Relaxed crystal structures

V3Se7 (C2/m), relaxed in PBE:
{"group": "C2/m", "cell": {"a": 33.655, "b": 3.327, "c": 8.276, "beta": 102.6}, "sites": [["V", "4i", 0.2953, 0, 0.9388], ["V", "4i", 0.8662, 0, 0.8405], ["V", "4i", 0.4352, 0, 0.7463], ["Se", "4i", 0.0084, 0, 0.1557], ["Se", "4i", 0.5853, 0, -0.0039], ["Se", "4i", 0.1604, 0, 0.8951], ["Se", "4i", 0.7413, 0, 0.8143], ["Se", "4i", 0.3166, 0, 0.6816], ["Se", "4i", 0.8908, 0, 0.5768], ["Se", "4i", 0.4642, 0, 0.4789]]}

VSn2 (Fddd), relaxed in PBE:
{"group": "Fddd", "origin": 2, "cell": {"a": 5.526, "b": 9.49, "c": 18.78}, "sites": [["V", "16g", 0.125, 0.125, 0.4975], ["Sn", "16g", 0.125, 0.125, 0.0411], ["Sn", "16f", 0.125, 0.4589, 0.125]]}
